Relaxed structures from a DFT study of interstitial Mo at the Frank partial of interstitial type in Si (Fd-3m)

They can include metastable forms and reference structures, such as a clean host or a free molecule. Learned potentials proposed many of the starting structures, and made any amorphous part.

The defect in the dipole's cell (MoSi624, charge +2), relaxed in r2SCAN:
625
Lattice="20.0514 -20.3168 -0.0005 20.2121 20.3168 -0.0013 0 0 15.3992" pbc="T T T"
Si 25.362 -12.415 0.014
Si 25.382 -10.074 0.048
Si 18.665 -9.758 0.018
Si 14.175 -9.091 0.009
Si 20.913 -9.022 0.034
Si 14.173 -6.716 0.045
Si 25.578 6.837 0.047
Si 18.815 9.019 0.032
Si 25.594 9.224 0.006
Si 21.061 9.776 0.014
Si 14.348 12.371 0.013
Si 27.67 -9.562 0.088
Si 27.668 -7.182 0.097
Si 20.94 -6.673 0.069
Si 29.938 -6.633 0.1
Si 23.219 -6.007 0.083
Si 16.409 -5.87 0.064
Si 29.955 -4.247 0.13
Si 23.267 -3.639 0.114
Si 16.419 -3.497 0.111
Si 25.556 -2.969 0.129
Si 11.815 -2.799 0.12
Si 18.702 -2.728 0.114
Si 21.082 2.753 0.114
Si 23.359 3.547 0.105
Si 16.48 3.595 0.129
Si 28.045 3.566 0.101
Si 23.357 5.93 0.061
Si 16.519 5.969 0.09
Si 9.788 6.534 0.124
Si 18.797 6.667 0.071
Si 12.057 7.108 0.108
Si 12.056 9.485 0.087
Si 14.338 10.028 0.05
Si 25.601 -0.572 0.228
Si 18.763 -0.36 0.173
Si 21.052 0.381 0.163
Si 14.189 2.884 0.158
Si 9.764 4.141 0.171
Si 14.194 0.469 0.272
Si 11.923 -0.293 0.427
Si 27.962 -0.298 0.389
Si 8.276 -1.327 1.47
Si 31.152 1.444 1.496
Si 5.987 -1.135 1.597
Si 33.518 1.212 1.576
Si 19.649 -19.142 1.739
Si 35.8 -1.916 1.749
Si 33.686 -1.058 1.706
Si 5.915 1.125 1.655
Si 3.797 1.95 1.742
Si 37.697 1.986 1.709
Si 22.042 18.356 1.732
Si 17.558 -15.992 1.846
Si 6.385 -4.747 1.843
Si 8.505 -3.617 1.844
Si 22.116 16.015 1.835
Si 19.888 19.165 1.751
Si 24.112 -16.072 1.87
Si 19.755 -15.209 1.861
Si 26.446 -13.271 1.939
Si 13.122 -13.139 1.885
Si 19.758 -12.878 1.901
Si 15.302 -12.192 1.9
Si 21.994 -12.159 1.919
Si 15.304 -9.837 1.932
Si 10.833 -9.515 1.907
Si 17.533 -9 1.948
Si 10.873 -7.145 1.898
Si 33.341 -4.769 1.902
Si 35.615 -4.228 1.868
Si 31.239 3.787 1.857
Si 6.36 4.723 1.897
Si 33.365 4.852 1.853
Si 28.863 7.3 1.924
Si 22.212 9.042 1.943
Si 28.904 9.669 1.912
Si 24.434 9.917 1.93
Si 17.709 12.157 1.909
Si 24.437 12.271 1.89
Si 19.942 12.888 1.895
Si 13.265 13.221 1.939
Si 26.62 13.245 1.872
Si 19.923 15.221 1.85
Si 28.753 -10.475 2.018
Si 22.019 -9.826 1.956
Si 24.295 -9.214 1.977
Si 31.021 -7.551 2.017
Si 24.316 -6.855 2.008
Si 17.548 -6.64 1.985
Si 26.598 -6.261 2.029
Si 13.003 -6.001 1.975
Si 19.813 -5.878 1.998
Si 12.988 -3.573 2.036
Si 19.851 -3.513 2.034
Si 22.145 -2.794 2.041
Si 15.256 -2.727 2.043
Si 24.537 2.758 2.014
Si 19.922 3.529 2.036
Si 19.944 5.893 1.998
Si 26.732 6.143 1.998
Si 13.128 6.181 2.037
Si 22.203 6.678 1.984
Si 15.409 6.808 2.013
Si 8.702 7.465 2.033
Si 15.429 9.17 1.977
Si 17.698 9.817 1.952
Si 10.972 10.394 2.014
Si 26.633 -3.862 2.061
Si 28.935 -3.34 2.147
Si 22.202 -0.411 2.085
Si 24.491 0.345 2.12
Si 17.609 0.421 2.106
Si 17.631 2.795 2.056
Si 10.803 3.141 2.131
Si 26.764 3.722 2.073
Si 13.089 3.78 2.075
Si 15.334 -0.337 2.167
Si 10.874 0.71 2.431
Si 28.868 -0.977 2.486
Si 8.804 -0.061 3.336
Si 30.827 0.055 3.338
Si 5.002 -1.921 3.543
Si 34.555 1.967 3.538
Si 32.51 -1.593 3.616
Si 2.841 -1.157 3.647
Si 36.719 1.183 3.643
Si 7.114 1.592 3.578
Si 20.676 -18.347 3.678
Si 36.799 -1.131 3.679
Si 2.775 1.154 3.662
Si 18.887 18.359 3.686
Si 20.822 -16.009 3.78
Si 23.043 -15.279 3.799
Si 16.481 -15.212 3.778
Si 23.079 -12.967 3.84
Si 16.448 -12.89 3.82
Si 18.66 -12.094 3.831
Si 11.979 -10.19 3.827
Si 7.583 -7.659 3.809
Si 9.72 -6.503 3.814
Si 5.176 -4.209 3.761
Si 9.733 -4.119 3.795
Si 32.253 -3.897 3.809
Si 7.443 3.869 3.82
Si 29.982 4.224 3.799
Si 34.526 4.259 3.775
Si 30.017 6.615 3.823
Si 32.15 7.765 3.81
Si 27.751 10.298 3.839
Si 21.058 12.116 3.824
Si 23.267 12.933 3.813
Si 16.62 12.955 3.833
Si 16.638 15.273 3.79
Si 23.218 15.253 3.768
Si 18.849 16.015 3.774
Si 25.36 -12.419 3.865
Si 25.38 -10.079 3.899
Si 18.667 -9.754 3.87
Si 27.667 -9.565 3.94
Si 14.142 -9.137 3.86
Si 20.916 -9.016 3.885
Si 14.157 -6.748 3.895
Si 20.941 -6.666 3.92
Si 23.22 -5.99 3.934
Si 16.395 -5.887 3.914
Si 27.949 2.827 3.941
Si 23.369 3.532 3.945
Si 23.361 5.921 3.909
Si 16.522 5.966 3.941
Si 18.8 6.665 3.921
Si 25.575 6.847 3.915
Si 18.817 9.018 3.881
Si 25.591 9.231 3.868
Si 12.058 9.481 3.935
Si 21.063 9.774 3.866
Si 14.338 10.028 3.9
Si 14.35 12.371 3.864
Si 27.668 -7.188 3.951
Si 29.945 -6.66 3.972
Si 29.965 -4.29 4.025
Si 23.265 -3.614 3.968
Si 16.411 -3.509 3.96
Si 25.551 -2.92 3.986
Si 11.816 -2.799 3.972
Si 18.693 -2.736 3.963
Si 18.755 -0.365 4.019
Si 21.04 0.376 4.006
Si 21.085 2.75 3.959
Si 14.192 2.882 4.008
Si 16.483 3.592 3.98
Si 9.762 4.14 4.021
Si 9.787 6.533 3.973
Si 12.057 7.105 3.957
Si 25.547 -0.493 4.093
Si 14.197 0.467 4.122
Si 27.808 0.246 4.213
Si 11.925 -0.294 4.278
Si 8.267 -1.327 5.323
Si 31.333 1.36 5.322
Si 5.977 -1.132 5.448
Si 33.702 -1.102 5.541
Si 5.898 1.127 5.506
Si 33.619 1.161 5.465
Si 19.664 -19.145 5.61
Si 35.808 -1.95 5.605
Si 3.775 1.946 5.597
Si 37.718 1.987 5.598
Si 22.048 18.358 5.584
Si 19.896 19.163 5.61
Si 24.108 -16.077 5.722
Si 17.558 -15.99 5.697
Si 19.755 -15.208 5.71
Si 13.099 -13.179 5.728
Si 15.281 -12.212 5.745
Si 10.873 -7.165 5.743
Si 6.383 -4.75 5.702
Si 33.338 -4.755 5.733
Si 35.624 -4.255 5.717
Si 8.502 -3.617 5.697
Si 31.206 3.667 5.684
Si 6.356 4.719 5.747
Si 33.315 4.811 5.699
Si 24.435 12.268 5.749
Si 19.943 12.885 5.744
Si 26.621 13.239 5.734
Si 19.929 15.217 5.702
Si 22.117 16.019 5.684
Si 26.443 -13.276 5.789
Si 19.759 -12.877 5.752
Si 21.995 -12.157 5.769
Si 15.292 -9.856 5.78
Si 22.02 -9.823 5.806
Si 10.829 -9.543 5.75
Si 24.297 -9.208 5.825
Si 17.522 -9.011 5.797
Si 17.54 -6.65 5.835
Si 12.999 -6.012 5.824
Si 19.803 -5.885 5.848
Si 26.75 6.055 5.815
Si 22.21 6.67 5.836
Si 28.858 7.241 5.758
Si 22.215 9.036 5.797
Si 15.43 9.166 5.824
Si 28.909 9.623 5.752
Si 17.699 9.811 5.802
Si 24.435 9.913 5.792
Si 17.713 12.149 5.761
Si 13.263 13.23 5.784
Si 28.752 -10.482 5.868
Si 31.026 -7.576 5.872
Si 24.319 -6.846 5.855
Si 26.601 -6.245 5.874
Si 26.634 -3.838 5.9
Si 12.988 -3.58 5.885
Si 19.837 -3.522 5.885
Si 28.913 -3.222 5.935
Si 22.124 -2.799 5.895
Si 15.255 -2.731 5.894
Si 22.153 -0.42 5.947
Si 24.509 2.74 5.882
Si 17.636 2.793 5.907
Si 19.931 3.526 5.888
Si 26.767 3.601 5.866
Si 13.09 3.777 5.924
Si 19.947 5.892 5.851
Si 13.129 6.178 5.885
Si 15.409 6.804 5.861
Si 8.7 7.46 5.883
Si 10.975 10.376 5.867
Si 15.336 -0.34 6.018
Si 24.414 0.34 5.985
Si 17.613 0.419 5.959
Si 10.804 3.14 5.98
Si 28.832 -0.777 6.195
Si 10.876 0.71 6.279
Si 8.805 -0.057 7.181
Si 30.823 0.067 7.176
Si 4.994 -1.912 7.397
Si 7.115 1.593 7.42
Si 34.549 1.944 7.444
Si 32.498 -1.597 7.456
Si 2.831 -1.155 7.508
Si 36.8 -1.141 7.53
Si 2.761 1.155 7.529
Si 36.713 1.172 7.526
Si 18.889 18.356 7.542
Si 20.659 -18.348 7.559
Si 20.817 -16.01 7.633
Si 23.039 -15.28 7.65
Si 16.467 -15.219 7.623
Si 5.168 -4.198 7.61
Si 9.734 -4.129 7.642
Si 29.982 4.176 7.628
Si 34.511 4.242 7.612
Si 16.646 15.262 7.64
Si 23.211 15.263 7.619
Si 18.853 16.012 7.623
Si 23.077 -12.968 7.69
Si 16.438 -12.897 7.665
Si 25.359 -12.419 7.714
Si 18.652 -12.099 7.679
Si 11.976 -10.204 7.673
Si 25.378 -10.079 7.747
Si 18.663 -9.759 7.717
Si 14.139 -9.144 7.708
Si 20.911 -9.02 7.733
Si 7.592 -7.693 7.663
Si 14.156 -6.754 7.744
Si 9.721 -6.519 7.659
Si 32.252 -3.898 7.651
Si 7.443 3.869 7.668
Si 30.019 6.572 7.663
Si 25.605 6.782 7.749
Si 32.141 7.749 7.653
Si 18.813 9.019 7.734
Si 25.607 9.184 7.711
Si 21.058 9.774 7.715
Si 14.339 10.024 7.744
Si 27.768 10.248 7.69
Si 21.053 12.117 7.676
Si 14.353 12.367 7.703
Si 16.623 12.947 7.685
Si 23.257 12.945 7.659
Si 27.666 -9.565 7.786
Si 27.663 -7.187 7.793
Si 20.938 -6.669 7.768
Si 29.934 -6.637 7.788
Si 23.216 -5.994 7.783
Si 16.394 -5.89 7.765
Si 29.951 -4.251 7.805
Si 23.259 -3.617 7.816
Si 16.41 -3.512 7.813
Si 25.543 -2.927 7.832
Si 11.816 -2.804 7.82
Si 18.693 -2.738 7.818
Si 21.087 2.748 7.822
Si 27.937 2.802 7.8
Si 23.372 3.528 7.814
Si 16.485 3.592 7.83
Si 23.368 5.911 7.766
Si 16.521 5.966 7.79
Si 9.787 6.53 7.822
Si 18.798 6.665 7.771
Si 12.058 7.097 7.807
Si 12.061 9.468 7.784
Si 25.527 -0.501 7.927
Si 18.751 -0.367 7.882
Si 21.035 0.375 7.878
Si 14.192 2.882 7.858
Si 9.762 4.138 7.87
Si 27.778 0.249 8.031
Si 14.197 0.466 7.971
Si 11.926 -0.296 8.126
Si 8.274 -1.325 9.166
Si 31.251 1.322 9.21
Si 5.985 -1.132 9.296
Si 33.684 -1.119 9.389
Si 5.912 1.127 9.354
Si 33.553 1.148 9.361
Si 3.793 1.949 9.444
Si 22.034 18.36 9.446
Si 19.622 -19.145 9.49
Si 17.544 -15.997 9.544
Si 6.382 -4.743 9.539
Si 8.503 -3.615 9.539
Si 35.797 -1.95 9.451
Si 37.659 1.979 9.496
Si 31.218 3.651 9.52
Si 33.324 4.808 9.544
Si 22.112 16.02 9.541
Si 19.876 19.163 9.473
Si 24.11 -16.074 9.571
Si 19.744 -15.213 9.56
Si 26.444 -13.274 9.638
Si 13.097 -13.182 9.572
Si 19.753 -12.882 9.599
Si 15.28 -12.213 9.593
Si 21.989 -12.163 9.617
Si 15.294 -9.856 9.628
Si 10.833 -9.55 9.598
Si 17.524 -9.01 9.646
Si 10.875 -7.168 9.592
Si 33.349 -4.778 9.562
Si 35.627 -4.256 9.558
Si 6.359 4.721 9.596
Si 28.895 7.176 9.629
Si 22.211 9.037 9.642
Si 28.929 9.588 9.619
Si 24.429 9.92 9.61
Si 17.708 12.156 9.621
Si 24.432 12.274 9.579
Si 19.939 12.888 9.598
Si 13.266 13.215 9.621
Si 26.615 13.249 9.564
Si 19.923 15.22 9.558
Si 28.752 -10.481 9.714
Si 22.015 -9.83 9.654
Si 24.289 -9.218 9.674
Si 31.024 -7.572 9.692
Si 24.309 -6.859 9.703
Si 17.544 -6.648 9.685
Si 26.586 -6.269 9.722
Si 13.001 -6.014 9.672
Si 19.809 -5.882 9.699
Si 26.616 -3.873 9.739
Si 12.987 -3.581 9.734
Si 19.846 -3.518 9.739
Si 28.891 -3.297 9.738
Si 15.254 -2.731 9.744
Si 19.927 3.527 9.742
Si 26.812 3.578 9.747
Si 19.944 5.892 9.699
Si 26.768 6.036 9.687
Si 13.129 6.179 9.737
Si 22.205 6.672 9.681
Si 15.409 6.807 9.711
Si 8.701 7.461 9.731
Si 15.428 9.169 9.674
Si 17.697 9.816 9.658
Si 10.974 10.379 9.703
Si 22.14 -2.795 9.751
Si 22.184 -0.419 9.812
Si 17.608 0.419 9.815
Si 24.537 2.74 9.753
Si 17.634 2.793 9.76
Si 10.804 3.14 9.829
Si 13.089 3.778 9.774
Si 28.827 -0.888 9.91
Si 15.332 -0.34 9.87
Si 24.467 0.343 9.855
Si 10.878 0.709 10.127
Si 8.809 -0.061 11.03
Si 30.742 -0.12 11.006
Si 5.005 -1.918 11.243
Si 32.484 -1.667 11.291
Si 7.123 1.594 11.27
Si 20.688 -18.347 11.395
Si 2.845 -1.156 11.353
Si 36.758 -1.133 11.39
Si 2.785 1.154 11.37
Si 36.593 1.177 11.42
Si 34.378 1.927 11.382
Si 18.857 18.363 11.405
Si 20.819 -16.008 11.48
Si 23.04 -15.278 11.498
Si 16.468 -15.225 11.474
Si 23.077 -12.966 11.539
Si 16.44 -12.898 11.512
Si 18.655 -12.097 11.527
Si 11.981 -10.188 11.526
Si 7.584 -7.662 11.491
Si 9.721 -6.506 11.5
Si 5.173 -4.205 11.457
Si 9.733 -4.12 11.487
Si 32.271 -3.957 11.484
Si 7.445 3.871 11.518
Si 30.084 4.098 11.529
Si 34.508 4.234 11.46
Si 32.163 7.76 11.507
Si 25.59 9.235 11.533
Si 27.754 10.292 11.507
Si 21.055 12.118 11.525
Si 23.264 12.933 11.506
Si 16.613 12.965 11.544
Si 16.625 15.286 11.505
Si 23.216 15.254 11.467
Si 18.839 16.018 11.478
Si 25.359 -12.421 11.564
Si 25.378 -10.081 11.596
Si 18.668 -9.754 11.566
Si 27.665 -9.571 11.637
Si 14.147 -9.137 11.557
Si 20.919 -9.013 11.583
Si 27.664 -7.195 11.64
Si 14.16 -6.748 11.593
Si 20.95 -6.659 11.619
Si 29.94 -6.674 11.621
Si 23.235 -5.98 11.633
Si 16.398 -5.886 11.613
Si 29.975 -4.309 11.603
Si 23.362 5.923 11.61
Si 16.52 5.969 11.64
Si 30.06 6.571 11.58
Si 18.797 6.667 11.621
Si 25.574 6.854 11.557
Si 18.814 9.019 11.584
Si 12.056 9.483 11.633
Si 21.06 9.776 11.563
Si 14.337 10.027 11.596
Si 14.347 12.37 11.555
Si 23.292 -3.597 11.669
Si 16.412 -3.508 11.661
Si 25.597 -2.907 11.683
Si 11.815 -2.799 11.668
Si 18.696 -2.735 11.667
Si 18.757 -0.364 11.731
Si 21.046 0.377 11.729
Si 21.091 2.751 11.672
Si 14.19 2.883 11.709
Si 28.009 2.872 11.743
Si 23.379 3.535 11.667
Si 16.48 3.594 11.679
Si 9.763 4.141 11.719
Si 9.788 6.534 11.672
Si 12.057 7.107 11.657
Si 25.647 -0.467 11.793
Si 14.195 0.468 11.822
Si 28.002 0.236 11.869
Si 11.925 -0.293 11.976
Mo 30.303 1.451 12.903
Si 8.277 -1.328 13.018
Si 5.987 -1.133 13.145
Si 33.568 -0.975 13.219
Si 5.919 1.126 13.202
Si 32.972 1.29 13.187
Si 19.659 -19.146 13.313
Si 35.7 -1.87 13.312
Si 3.802 1.95 13.291
Si 37.709 1.98 13.3
Si 22.048 18.354 13.286
Si 19.896 19.163 13.309
Si 24.112 -16.072 13.42
Si 17.555 -15.995 13.392
Si 19.752 -15.206 13.408
Si 13.129 -13.117 13.432
Si 19.758 -12.874 13.449
Si 15.311 -12.186 13.444
Si 10.836 -9.518 13.444
Si 10.874 -7.146 13.436
Si 33.33 -4.786 13.426
Si 6.385 -4.749 13.391
Si 35.588 -4.199 13.413
Si 8.505 -3.618 13.391
Si 6.36 4.722 13.447
Si 33.393 4.881 13.406
Si 28.908 9.67 13.431
Si 24.437 12.268 13.435
Si 19.94 12.889 13.446
Si 26.621 13.243 13.416
Si 19.922 15.222 13.404
Si 22.115 16.015 13.387
Si 26.445 -13.273 13.488
Si 21.996 -12.154 13.466
Si 15.308 -9.832 13.479
Si 22.025 -9.818 13.504
Si 24.305 -9.202 13.523
Si 17.536 -8.997 13.495
Si 17.551 -6.637 13.533
Si 13.004 -6.002 13.52
Si 19.816 -5.875 13.547
Si 29.03 -3.309 13.541
Si 31.355 3.685 13.499
Si 26.762 3.783 13.539
Si 19.944 5.894 13.548
Si 26.722 6.179 13.488
Si 22.204 6.678 13.53
Si 28.865 7.295 13.451
Si 22.212 9.041 13.491
Si 15.427 9.171 13.525
Si 17.697 9.816 13.505
Si 24.435 9.912 13.47
Si 17.708 12.155 13.466
Si 13.261 13.209 13.483
Si 28.751 -10.48 13.566
Si 31.015 -7.556 13.558
Si 24.335 -6.836 13.553
Si 26.625 -6.237 13.569
Si 26.695 -3.823 13.59
Si 12.988 -3.573 13.583
Si 19.854 -3.51 13.584
Si 22.151 -2.79 13.596
Si 15.256 -2.727 13.593
Si 22.215 -0.409 13.649
Si 17.631 2.796 13.606
Si 24.55 2.772 13.608
Si 19.923 3.53 13.587
Si 13.088 3.781 13.624
Si 13.127 6.183 13.586
Si 15.408 6.809 13.562
Si 8.702 7.462 13.582
Si 10.971 10.389 13.562
Si 15.333 -0.337 13.719
Si 17.608 0.422 13.661
Si 24.516 0.354 13.696
Si 10.803 3.142 13.679
Si 29.061 -0.911 13.777
Si 10.876 0.711 13.978
Si 31.099 0.112 14.73
Si 8.809 -0.062 14.881
Si 34.409 1.942 14.996
Si 5.006 -1.919 15.093
Si 7.123 1.593 15.123
Si 20.698 -18.345 15.232
Si 32.555 -1.68 15.196
Si 2.845 -1.157 15.2
Si 36.776 -1.116 15.213
Si 2.791 1.154 15.215
Si 36.615 1.193 15.18
Si 29.165 1.587 15.19
Si 18.868 18.366 15.229
Si 20.822 -16.006 15.328
Si 23.043 -15.275 15.347
Si 16.482 -15.22 15.326
Si 7.586 -7.667 15.349
Si 5.175 -4.206 15.307
Si 9.734 -4.122 15.34
Si 34.531 4.234 15.32
Si 30.163 4.588 15.346
Si 16.62 15.294 15.335
Si 23.218 15.254 15.316
Si 18.838 16.021 15.322
Si 23.08 -12.963 15.388
Si 16.444 -12.896 15.367
Si 18.657 -12.098 15.379
Si 12.015 -10.096 15.379
Si 9.723 -6.509 15.356
Si 32.256 -3.966 15.362
Si 7.446 3.87 15.369
Si 30.105 6.881 15.379
Si 32.232 7.896 15.361
Si 27.757 10.286 15.373
Si 21.056 12.118 15.373
Si 23.265 12.934 15.358
Si 16.613 12.97 15.382
